Relaxed structures from a DFT study of these cases:
- an O vacancy with added N near the interface of amorphous Al2O3 on amorphous InGa3Zn2O8
- an O vacancy near the interface of amorphous Al2O3 on amorphous InGa3Zn2O8

They can include metastable forms and reference structures, such as a clean host or a free molecule. Learned potentials proposed many of the starting structures, and made any amorphous part.

A periodic cell (Al52Ga30In10NO157Zn20, charge +4, net moment 1 μB), relaxed in r2SCAN:
270
Lattice="11 0 0 0 11 0 0 0 25.3497" pbc="T T T"
O 7.755 9.443 -0.001
Ga 8.372 3.822 0.279
Ga 2.506 6.371 0.31
O 0.307 9.915 0.301
In 2.652 3.327 0.402
Zn 7.282 0.305 0.545
Zn 3.85 0.198 0.64
N 5.838 7.329 0.772
Ga 9.446 9.13 0.821
O 3.638 5.176 1.042
Ga 5.489 4.925 1.131
O 8.8 5.463 1.122
O 1.371 7.578 1.144
O 5.782 3.079 1.235
In 10.747 6.19 1.238
O 5.005 7.867 1.355
O 3.213 1.877 1.721
O 9.018 2.822 1.687
O 0.351 1.031 1.767
Zn 10.927 2.895 1.77
Zn 1.392 9.455 1.95
O 3.244 9.834 1.891
O 8.894 10.55 2.043
O 6.088 0.245 2.171
O 9.766 7.846 2.239
O 0.697 4.546 2.262
Ga 5.868 1.982 2.684
Zn 8.281 6.264 2.818
O 5.676 5.642 2.881
Ga 10.21 0.37 3.091
O 7.316 7.865 3.162
Zn 8.65 3.472 3.417
In 7.258 9.938 3.363
Ga 2.774 1.907 3.485
O 0.296 9.82 3.574
Ga 3.758 9.864 3.616
O 4.54 2.57 3.91
O 0.779 6.744 3.942
Ga 5.777 7.303 3.869
Ga 10.525 8.088 3.93
O 7.155 2.308 3.953
Ga 1.126 4.812 4.027
Zn 4.577 4.611 4.083
O 5.367 9.226 4.168
O 2.9 0.313 4.34
O 9.849 1.776 4.297
O 8.537 5.109 4.336
O 1.617 2.905 4.421
O 2.885 5.214 4.759
O 8.528 10.552 4.902
O 2.903 8.775 5.011
Zn 1.5 10.272 5.135
Ga 8.137 1.355 5.252
Zn 2.189 6.993 5.31
O 5.052 7.017 5.483
Ga 5.377 2.352 5.609
O 9.756 7.918 5.551
O 5.808 4.174 5.677
O 0.305 4.609 5.731
Zn 10.51 2.826 5.906
O 6.443 0.925 6.045
Ga 4.446 8.654 6.193
In 7.714 4.857 6.288
O 8.57 2.72 6.534
In 2.234 3.753 6.466
Zn 10.538 6.29 6.481
O 0.398 10.251 6.638
O 3.912 2.416 6.735
Zn 4.706 5.551 6.707
In 8.943 9.465 6.717
O 4.377 10.315 6.994
O 1.295 7.114 7.079
O 6.901 9.041 7.174
O 0.833 2.368 7.411
O 9.132 5.584 7.515
Ga 6.141 10.702 7.507
O 3.198 5.081 7.698
Ga 0.736 8.714 7.709
Zn 1.394 0.485 7.789
O 6.256 5.818 7.825
O 4.074 7.963 7.985
O 8.75 0.115 8.147
O 10.02 8.593 8.359
Ga 4.341 1.946 8.455
In 8.017 2.138 8.573
O 6.047 1.22 8.653
Zn 2.756 6.602 8.779
In 6.114 7.759 8.847
O 1.867 9.554 8.83
Ga 3.731 9.768 8.805
O 3.089 0.713 8.899
Ga 0.382 2.7 9.219
Ga 5.661 4.759 9.305
Zn 8.861 5.049 9.336
O 7.245 3.902 9.411
O 5.512 9.786 9.499
O 9.674 3.158 9.552
O 4.462 3.333 9.648
O 0.208 0.842 9.704
O 1.578 3.947 9.841
Ga 9.463 7.882 9.942
Ga 9.538 10.939 9.855
O 7.731 7.34 10.031
O 4.869 6.247 10.069
Zn 1.847 0.068 10.402
O 10.031 6.213 10.416
Zn 6.263 0.279 10.567
O 8.166 1.019 10.59
O 1.978 6.944 10.55
Ga 3.055 3.376 10.84
O 9.831 9.456 10.956
In 0.706 5.372 11.239
O 3.049 9.776 11.157
O 2.437 1.755 11.48
In 9.148 2.619 11.704
Zn 7.891 6.329 11.791
Ga 2.195 8.296 11.826
Ga 4.494 6.348 11.875
O 5.304 1.051 12.049
O 0.008 3.518 12.111
O 3.53 4.678 12.068
O 8.246 4.489 12.181
Zn 3.668 0.167 12.458
O 6.123 6.92 12.472
O 10.281 1.031 12.784
Ga 1.045 1.571 12.752
Ga 9.896 9.143 12.841
O 3.483 7.505 12.938
O 8.549 7.872 12.973
O 0.666 8.353 12.967
O 0.694 5.656 13.322
O 1.966 0.032 13.403
Ga 6.202 1.875 13.398
O 8.049 2.125 13.632
Ga 6.798 8.288 13.558
O 6.014 3.692 13.655
Zn 4.132 4.093 13.773
O 6.621 10.085 13.771
Al 0.185 4.073 13.896
Al 7.846 4.111 13.857
O 1.391 2.764 14.046
Al 0.754 7.1 14.271
O 9.75 10.045 14.441
Ga 9.47 0.955 14.577
O 9.552 4.044 14.627
O 7.531 5.631 14.824
Al 3.777 7.535 14.78
O 4.237 5.733 14.967
O 3.418 9.339 15.046
O 5.559 1.398 15.122
O 5.799 7.658 15.092
Al 2.044 10.497 15.059
O 2.141 6.856 15.284
O 10.394 7.314 15.339
Al 6.53 10.89 15.309
O 3.349 3.439 15.507
Al 5.9 5.834 15.62
Al 8.835 6.522 15.717
Al 1.549 2.508 15.811
O 0.875 4.312 15.836
Al 2.578 5.144 15.802
O 8.119 0.415 15.923
O 10.584 1.92 15.912
Al 10.008 9.028 15.941
O 2.379 0.94 16.021
O 0.757 9.683 16.011
O 8.322 8.239 16.085
Al 4.867 2.734 16.171
Al 9.87 3.593 16.39
O 5.873 4.177 16.484
O 5.803 9.857 16.512
Al 6.647 8.259 16.716
Al 4.134 9.411 16.67
O 8.179 2.941 17.017
O 9.073 5.239 16.972
O 4.131 7.702 17.006
O 6.726 6.427 17.208
Al 7.374 4.499 17.386
Al 8.096 1.264 17.474
O 2.673 5.301 17.551
O 4.452 2.001 17.686
O 1.68 2.585 17.741
Al 1.274 9.681 17.726
O 3.057 10.225 17.699
Al 2.843 1.062 17.892
Al 2.906 6.981 18.021
O 10.307 9.178 18.092
O 10.477 3.533 18.188
O 1.513 8.02 18.224
Al 1.312 4.353 18.314
O 6.674 0.684 18.351
O 6.944 8.616 18.445
O 9.479 0.858 18.508
Al 0.055 1.836 18.495
O 1.046 0.244 18.566
O 0.294 5.798 18.634
Al 9.61 5.145 18.897
Al 7.375 6.928 18.929
Al 10.867 7.52 18.917
O 9.125 6.943 19.048
O 7.568 4.917 19.122
Al 5.295 1.658 19.251
Al 6.546 10.152 19.35
Al 9.59 10.281 19.344
O 3.55 0.993 19.685
O 3.551 6.744 19.658
O 4.997 9.379 19.895
O 2.046 4.232 20.046
O 0.61 1.937 20.211
O 6.087 3.022 20.201
O 6.167 6.66 20.275
O 8.084 9.997 20.256
Al 1.15 0.205 20.434
Al 4.779 7.744 20.455
Al 6.334 4.812 20.575
O 9.913 4.817 20.63
O 2.279 9.77 20.61
O 5.918 0.555 20.659
O 0.253 7.621 20.665
Al 3.933 10.568 20.683
Al 3.033 5.494 20.79
O 10.57 10.437 20.78
Al 1.439 3.037 21.23
Al 0.157 5.913 21.412
Al 6.841 1.9 21.523
O 4.517 4.794 21.513
Al 1.793 8.214 21.511
O 1.884 6.306 21.838
O 8.51 2.609 21.932
O 3.757 8.084 21.889
Al 7.944 9.961 21.999
Al 9.065 4.354 22.133
O 7.325 4.992 22.112
O 1.199 0.5 22.243
O 2.853 2.5 22.236
O 0.541 3.979 22.385
O 4.045 10.966 22.464
Al 4.311 3.407 22.605
Al 10.812 10.343 22.591
O 6.501 9.246 22.659
O 7.514 0.521 22.757
O 5.833 2.572 22.834
O 9.989 6.041 22.764
O 9.33 9.2 22.755
O 0.939 8.95 23.011
Al 2.652 0.885 23.052
Al 9.425 7.541 23.418
Al 5.535 10.688 23.402
Al 8.769 1.715 23.488
Al 6.739 5.785 23.57
Al 4.123 8.036 23.574
O 10.19 0.654 23.912
O 5.348 6.818 23.893
O 7.803 7.133 23.917
O 9.44 3.752 24.017
Al 0.217 4.042 24.067
Al 6.655 8.442 24.306
O 4.188 3.42 24.386
O 2.657 7.706 24.431
O 4.994 9.298 24.485
O 2.289 0.604 24.74
Al 5.85 2.575 24.698
Al 0.988 8.457 24.733
O 5.393 0.802 24.835
O 7.664 2.072 24.893
O 6.652 4.616 24.931
O 10.292 7.748 24.94
O 1.122 5.246 25.016
O 0.728 2.673 25.116
Al 0.535 0.764 25.279

A periodic cell (Al52Ga30In10NO157Zn20, charge +2, net moment 1 μB), relaxed in r2SCAN:
270
Lattice="11 0 0 0 11 0 0 0 25.3497" pbc="T T T"
O 7.742 9.434 0.103
Ga 8.334 3.817 0.274
O 0.289 9.889 0.309
In 2.709 3.385 0.432
Ga 2.509 6.377 0.396
Zn 7.291 0.32 0.543
Zn 3.814 0.246 0.683
N 5.926 7.188 0.811
Ga 9.447 9.135 0.862
O 3.654 5.192 1.12
Ga 5.598 5.207 1.072
O 5.797 3.182 1.197
O 8.748 5.443 1.188
O 1.336 7.577 1.174
In 10.697 6.172 1.258
O 3.196 1.903 1.734
O 9.027 2.801 1.659
O 0.365 1.023 1.773
Zn 10.942 2.889 1.752
O 5.401 7.947 1.795
O 3.23 9.861 1.89
Zn 1.396 9.434 1.955
O 8.919 10.553 2.082
O 6.148 0.325 2.197
O 0.646 4.549 2.317
O 9.754 7.84 2.26
Ga 5.929 2.089 2.64
O 5.915 5.51 2.948
Zn 8.184 6.256 2.88
Ga 10.233 0.372 3.104
Zn 8.698 3.514 3.37
In 7.274 9.916 3.361
Ga 2.804 1.961 3.507
Ga 5.734 7.338 3.594
O 0.3 9.814 3.579
Ga 3.801 9.941 3.583
O 7.482 7.862 3.655
O 4.574 2.614 3.896
Ga 10.524 8.076 3.935
O 7.183 2.391 3.967
O 0.81 6.756 3.976
Zn 4.628 4.665 4.051
Ga 1.139 4.837 4.058
O 2.907 0.362 4.337
O 9.899 1.8 4.287
O 5.391 9.402 4.263
O 8.713 5.099 4.372
O 1.633 2.934 4.459
O 2.921 5.217 4.774
O 8.552 10.602 4.914
O 2.915 8.833 4.966
Zn 1.52 10.276 5.095
Ga 8.187 1.411 5.226
Zn 2.269 7.042 5.282
O 4.973 7.064 5.254
Ga 5.42 2.413 5.579
O 9.93 7.99 5.636
O 5.844 4.216 5.708
O 0.382 4.642 5.798
Zn 10.58 2.855 5.87
Ga 4.565 8.73 6.028
O 6.507 1.02 6.074
In 7.766 4.89 6.252
O 8.642 2.752 6.534
In 2.313 3.815 6.493
Zn 10.6 6.305 6.507
Zn 4.748 5.714 6.59
O 3.945 2.415 6.718
In 8.962 9.493 6.696
O 0.491 10.304 6.659
O 4.427 10.357 6.946
O 1.378 7.125 7.105
O 6.929 9.082 7.171
O 0.877 2.417 7.419
Ga 6.187 10.751 7.442
O 9.146 5.657 7.518
Zn 1.477 0.564 7.713
O 3.374 5.088 7.739
Ga 0.779 8.741 7.686
O 6.278 5.905 7.766
O 4.147 7.976 7.846
O 8.754 0.138 8.133
Ga 4.358 1.932 8.432
O 10.067 8.671 8.379
In 8.008 2.155 8.536
O 6.052 1.191 8.673
Zn 2.798 6.662 8.729
Ga 3.773 9.748 8.676
In 6.131 7.788 8.819
O 3.092 0.698 8.861
O 1.942 9.464 8.869
Ga 0.367 2.697 9.211
Ga 5.573 4.785 9.155
O 7.188 3.933 9.29
Zn 8.824 5.06 9.305
O 9.656 3.169 9.55
O 5.466 9.749 9.534
O 4.467 3.306 9.644
O 0.21 0.842 9.704
O 1.574 3.941 9.832
Ga 9.54 10.938 9.833
Ga 9.484 7.888 9.916
O 4.859 6.266 10.027
O 7.744 7.374 10.022
Zn 1.848 0.005 10.342
O 10.021 6.21 10.409
O 1.999 6.925 10.55
Zn 6.242 0.26 10.554
O 8.159 1.013 10.579
Ga 3.054 3.357 10.822
O 9.826 9.46 10.959
In 0.706 5.367 11.218
O 3.001 9.784 11.244
O 2.428 1.74 11.464
In 9.137 2.605 11.688
Ga 4.481 6.341 11.829
Zn 7.884 6.326 11.755
Ga 2.183 8.277 11.832
O 5.29 1.041 12.049
O 3.529 4.665 12.05
O 10.998 3.509 12.098
O 8.228 4.478 12.16
O 6.113 6.903 12.448
Zn 3.637 0.18 12.465
Ga 1.035 1.567 12.734
O 10.267 1.033 12.785
Ga 9.881 9.13 12.832
O 3.478 7.473 12.936
O 8.537 7.856 12.972
O 0.647 8.335 12.973
O 0.669 5.644 13.311
O 1.938 0.053 13.435
Ga 6.188 1.871 13.388
Ga 6.781 8.269 13.54
O 8.033 2.117 13.624
O 6.002 3.687 13.652
Zn 4.12 4.095 13.762
Al 7.834 4.105 13.839
O 6.616 10.067 13.762
Al 0.169 4.059 13.882
O 1.374 2.756 14.041
Al 0.731 7.082 14.269
O 9.738 10.034 14.433
Ga 9.458 0.946 14.569
O 9.537 4.024 14.617
O 7.519 5.626 14.806
Al 3.762 7.52 14.771
O 4.224 5.719 14.972
O 3.387 9.322 15.046
O 5.548 1.387 15.113
O 5.782 7.644 15.077
Al 2.022 10.494 15.074
O 2.124 6.836 15.273
O 10.375 7.303 15.343
Al 6.518 10.877 15.297
O 3.34 3.427 15.5
Al 5.892 5.821 15.612
Al 8.81 6.516 15.72
Al 1.533 2.497 15.81
O 0.863 4.299 15.834
Al 2.566 5.129 15.802
O 8.106 0.398 15.917
O 10.568 1.905 15.907
Al 9.991 9.022 15.939
O 2.37 0.936 16.033
O 0.73 9.687 16.026
O 8.304 8.236 16.08
Al 4.854 2.719 16.17
Al 9.848 3.573 16.387
O 5.866 4.162 16.474
O 5.776 9.844 16.487
Al 6.625 8.253 16.709
Al 4.11 9.398 16.668
O 8.161 2.91 17.018
O 9.047 5.215 16.953
O 4.114 7.688 16.999
O 6.715 6.42 17.189
Al 7.364 4.472 17.384
Al 8.081 1.23 17.482
O 2.661 5.29 17.548
O 4.453 1.986 17.687
O 1.661 2.581 17.741
Al 1.249 9.68 17.745
O 3.037 10.214 17.696
Al 2.832 1.056 17.908
Al 2.89 6.972 18.022
O 10.29 9.173 18.112
O 10.448 3.515 18.185
O 1.498 8.012 18.209
Al 1.282 4.348 18.301
O 6.666 0.635 18.353
O 6.917 8.61 18.432
O 9.453 0.823 18.53
Al 0.029 1.822 18.511
O 1.037 0.25 18.573
O 0.259 5.798 18.555
Al 9.592 5.145 18.897
Al 7.349 6.923 18.925
Al 10.853 7.508 18.912
O 9.102 6.94 19.032
O 7.562 4.911 19.106
Al 5.303 1.627 19.261
Al 6.526 10.125 19.393
Al 9.536 10.239 19.388
O 3.555 0.979 19.681
O 3.517 6.734 19.66
O 4.972 9.35 19.911
O 1.984 4.235 20.034
O 0.576 1.935 20.221
O 6.134 2.978 20.17
O 6.125 6.64 20.24
O 8.044 9.895 20.31
Al 1.112 0.198 20.452
Al 4.741 7.72 20.48
Al 6.311 4.777 20.555
O 9.942 4.844 20.623
O 2.251 9.778 20.596
O 5.906 0.52 20.663
O 0.258 7.606 20.651
Al 3.92 10.557 20.702
Al 3.006 5.468 20.777
O 10.543 10.418 20.793
Al 1.396 3.048 21.24
O 4.493 4.707 21.407
Al 6.894 1.866 21.535
Al 0.148 5.932 21.456
Al 1.782 8.228 21.524
O 1.882 6.299 21.841
O 8.537 2.704 21.927
O 3.707 8.113 21.89
O 7.324 5.025 22.042
Al 9.054 4.412 22.127
Al 7.89 9.942 22.084
O 1.158 0.502 22.245
O 2.824 2.49 22.21
O 0.543 4.013 22.414
O 3.978 10.948 22.48
O 7.743 0.583 22.613
Al 4.309 3.37 22.577
Al 10.77 10.337 22.619
O 5.837 2.545 22.808
O 9.921 6.069 22.759
O 9.305 9.179 22.791
O 6.471 9.325 22.878
O 0.915 8.954 23.013
Al 2.604 0.895 23.06
Al 8.827 1.761 23.469
Al 6.677 5.758 23.504
Al 9.313 7.534 23.473
Al 4.059 7.839 23.576
Al 5.303 10.509 23.557
O 5.162 6.538 23.654
O 10.219 0.665 23.943
O 7.685 7.13 23.938
O 9.467 3.74 24.05
Al 0.236 4.021 24.109
O 4.169 3.38 24.348
O 2.551 7.593 24.396
O 4.819 9.116 24.569
O 2.277 0.566 24.74
Al 5.862 2.603 24.689
Al 6.537 8.334 24.653
Al 0.947 8.417 24.731
O 5.362 0.762 24.843
O 6.699 4.543 24.814
O 7.664 2.03 24.865
O 10.248 7.72 24.958
O 0.785 2.661 25.135
O 1.101 5.237 25.078
Al 0.544 0.749 25.297

A periodic cell (Al52Ga30In10NO157Zn20, charge +4, net moment 1 μB), relaxed in HSE06:
270
Lattice="11 0 0 0 11 0 0 0 25.3497" pbc="T T T"
O 7.744 9.437 0.005
In 2.728 3.166 0.33
Ga 8.362 3.834 0.27
Ga 2.448 6.309 0.293
O 0.351 9.923 0.286
Zn 7.295 0.306 0.514
Zn 3.878 0.152 0.65
N 5.834 7.388 0.776
Ga 9.439 9.129 0.818
O 3.591 5.087 0.961
Ga 5.446 4.881 1.104
O 8.767 5.478 1.11
O 1.36 7.563 1.133
O 5.781 3.049 1.207
In 10.704 6.203 1.218
O 4.991 7.889 1.349
O 0.355 1.064 1.738
O 3.262 1.829 1.744
O 9.025 2.846 1.67
Zn 10.936 2.935 1.732
Zn 1.399 9.42 1.942
O 3.248 9.817 1.911
O 8.914 10.543 2.043
O 6.115 0.24 2.155
O 9.768 7.854 2.244
O 0.621 4.598 2.29
Ga 5.866 1.97 2.673
O 5.608 5.655 2.83
Zn 8.269 6.258 2.817
Ga 10.231 0.391 3.059
O 7.299 7.862 3.131
In 7.27 9.93 3.348
Zn 8.643 3.449 3.414
Ga 2.793 1.906 3.5
O 0.301 9.836 3.564
Ga 3.762 9.863 3.631
Ga 5.765 7.304 3.844
O 7.152 2.285 3.943
O 4.554 2.573 3.908
Ga 10.525 8.108 3.932
Ga 1.123 4.841 4.026
O 0.779 6.776 3.984
Zn 4.573 4.618 4.087
O 5.375 9.222 4.148
O 2.908 0.313 4.346
O 9.844 1.755 4.297
O 8.489 5.094 4.327
O 1.637 2.927 4.401
O 2.88 5.228 4.76
O 8.475 10.54 4.925
O 2.923 8.77 5.018
Zn 1.506 10.255 5.127
Ga 8.126 1.347 5.252
Zn 2.183 7 5.344
O 5.076 7.016 5.469
Ga 5.368 2.362 5.613
O 9.75 7.948 5.55
O 5.801 4.179 5.676
O 0.304 4.611 5.72
Zn 10.495 2.837 5.915
O 6.436 0.951 6.068
Ga 4.468 8.642 6.189
In 7.7 4.848 6.281
O 8.562 2.711 6.534
In 2.227 3.763 6.452
Zn 10.53 6.302 6.47
O 3.909 2.431 6.741
Zn 4.702 5.566 6.716
In 8.916 9.458 6.729
O 0.443 10.264 6.655
O 4.388 10.303 6.983
O 1.272 7.134 7.102
O 6.893 9.047 7.203
O 0.833 2.398 7.42
O 9.118 5.576 7.487
Ga 6.137 10.71 7.508
O 3.171 5.096 7.675
Ga 0.731 8.738 7.732
Zn 1.39 0.516 7.795
O 6.246 5.814 7.837
O 4.084 7.952 7.969
O 8.749 0.117 8.154
O 10.011 8.614 8.367
Ga 4.337 1.946 8.455
In 8.016 2.131 8.579
O 6.04 1.213 8.666
Zn 2.727 6.608 8.775
Ga 3.734 9.761 8.772
O 3.09 0.703 8.882
In 6.101 7.754 8.865
O 1.887 9.519 8.868
Ga 0.381 2.706 9.231
Ga 5.662 4.755 9.315
Zn 8.867 5.042 9.311
O 7.243 3.893 9.392
O 5.487 9.774 9.509
O 9.671 3.149 9.557
O 4.445 3.338 9.639
O 0.218 0.839 9.69
O 1.567 3.947 9.874
Ga 9.449 7.887 9.942
Ga 9.544 10.945 9.859
O 7.725 7.335 10.029
O 4.885 6.242 10.087
Zn 1.868 0.064 10.401
O 10.03 6.218 10.396
Zn 6.255 0.279 10.576
O 8.176 1.024 10.594
O 1.983 6.922 10.578
Ga 3.052 3.378 10.854
O 9.816 9.457 10.961
In 0.681 5.379 11.249
O 3.025 9.772 11.216
O 2.429 1.756 11.489
In 9.147 2.622 11.716
Zn 7.873 6.329 11.805
Ga 2.194 8.278 11.849
Ga 4.49 6.345 11.886
O 5.314 1.039 12.079
O 10.99 3.536 12.119
O 3.566 4.662 12.077
O 8.233 4.481 12.192
Zn 3.675 0.145 12.488
O 6.112 6.929 12.485
O 10.294 1.054 12.799
Ga 1.06 1.569 12.781
Ga 9.892 9.125 12.845
O 3.477 7.485 12.962
O 8.537 7.876 12.978
O 0.657 8.338 12.978
O 0.69 5.651 13.331
O 1.973 0.05 13.444
Ga 6.213 1.864 13.423
O 8.057 2.117 13.636
Ga 6.791 8.288 13.573
O 6.027 3.676 13.69
Zn 4.152 4.096 13.791
O 6.616 10.079 13.799
Al 0.173 4.071 13.894
Al 7.849 4.106 13.87
O 1.387 2.78 14.059
Al 0.75 7.089 14.283
O 9.753 10.046 14.434
Ga 9.473 0.959 14.578
O 9.552 4.043 14.639
O 7.535 5.626 14.838
Al 3.77 7.524 14.808
O 4.24 5.728 14.99
O 5.568 1.393 15.143
O 5.804 7.651 15.108
O 3.41 9.332 15.057
Al 2.043 10.497 15.087
O 2.134 6.836 15.295
O 10.384 7.313 15.34
Al 6.534 10.886 15.333
O 3.355 3.434 15.517
Al 5.905 5.83 15.634
Al 8.827 6.524 15.737
Al 1.54 2.508 15.825
Al 2.582 5.13 15.815
O 8.126 0.414 15.929
O 10.583 1.921 15.914
O 0.878 4.304 15.872
Al 10.008 9.027 15.925
O 2.373 0.944 16.04
O 0.747 9.684 16.024
O 8.327 8.244 16.098
Al 4.872 2.734 16.187
Al 9.877 3.589 16.398
O 5.879 4.176 16.502
O 5.797 9.849 16.524
Al 6.649 8.256 16.722
Al 4.129 9.405 16.675
O 8.189 2.939 17.027
O 9.077 5.234 16.979
O 4.116 7.694 16.994
O 6.74 6.425 17.209
Al 7.385 4.495 17.391
Al 8.108 1.262 17.478
O 2.676 5.296 17.558
O 4.459 1.995 17.697
Al 1.263 9.681 17.738
O 3.047 10.221 17.697
O 1.679 2.58 17.754
Al 2.847 1.061 17.899
Al 2.894 6.978 18.015
O 10.319 9.181 18.113
O 10.481 3.534 18.197
O 1.513 8.021 18.23
O 6.687 0.675 18.35
Al 1.298 4.356 18.294
O 9.488 0.859 18.516
Al 0.062 1.839 18.507
O 6.928 8.605 18.45
O 1.047 0.245 18.581
O 0.292 5.806 18.614
Al 9.615 5.156 18.892
Al 7.377 6.924 18.93
Al 10.867 7.522 18.92
O 9.125 6.946 19.043
O 7.573 4.921 19.124
Al 5.313 1.643 19.256
Al 6.553 10.149 19.357
Al 9.599 10.283 19.35
O 3.553 6.746 19.647
O 3.569 0.981 19.683
O 5 9.377 19.901
O 2.032 4.245 20.034
O 0.614 1.937 20.223
O 6.106 3.014 20.194
O 8.095 9.969 20.246
O 6.163 6.654 20.268
Al 1.14 0.205 20.443
Al 4.779 7.737 20.443
Al 6.336 4.807 20.568
O 9.928 4.839 20.623
O 2.264 9.766 20.605
O 5.954 0.548 20.657
O 0.254 7.617 20.666
Al 3.912 10.547 20.667
Al 3.035 5.492 20.77
O 10.563 10.447 20.795
Al 1.435 3.059 21.219
Al 0.168 5.916 21.415
Al 6.901 1.893 21.502
O 4.519 4.778 21.48
Al 1.79 8.211 21.506
O 1.896 6.31 21.824
O 8.541 2.672 21.907
O 3.756 8.089 21.876
Al 7.972 9.995 21.99
Al 9.061 4.397 22.116
O 7.318 5.011 22.108
O 1.2 0.491 22.249
O 2.855 2.508 22.211
O 0.558 4.005 22.383
O 4.02 10.972 22.439
Al 4.345 3.375 22.549
Al 10.816 10.342 22.602
O 7.656 0.574 22.682
O 6.519 9.324 22.687
O 5.863 2.543 22.8
O 9.979 6.052 22.756
O 9.338 9.209 22.756
Al 2.649 0.908 23.031
O 0.943 8.943 23.012
Al 9.421 7.555 23.411
Al 5.461 10.652 23.397
Al 8.821 1.767 23.46
Al 6.738 5.796 23.566
Al 4.1 7.989 23.563
O 10.224 0.682 23.92
O 5.36 6.828 23.863
O 7.798 7.151 23.898
O 9.444 3.747 24.015
Al 0.208 4.067 24.058
O 4.229 3.379 24.331
Al 6.644 8.451 24.291
O 2.642 7.653 24.424
O 4.944 9.274 24.465
O 2.326 0.694 24.739
Al 5.881 2.546 24.653
Al 0.987 8.439 24.732
O 5.411 0.775 24.805
O 7.679 2.075 24.866
O 6.64 4.627 24.928
O 10.27 7.784 24.94
O 0.996 5.323 24.998
O 0.762 2.715 25.11
Al 0.548 0.772 25.268
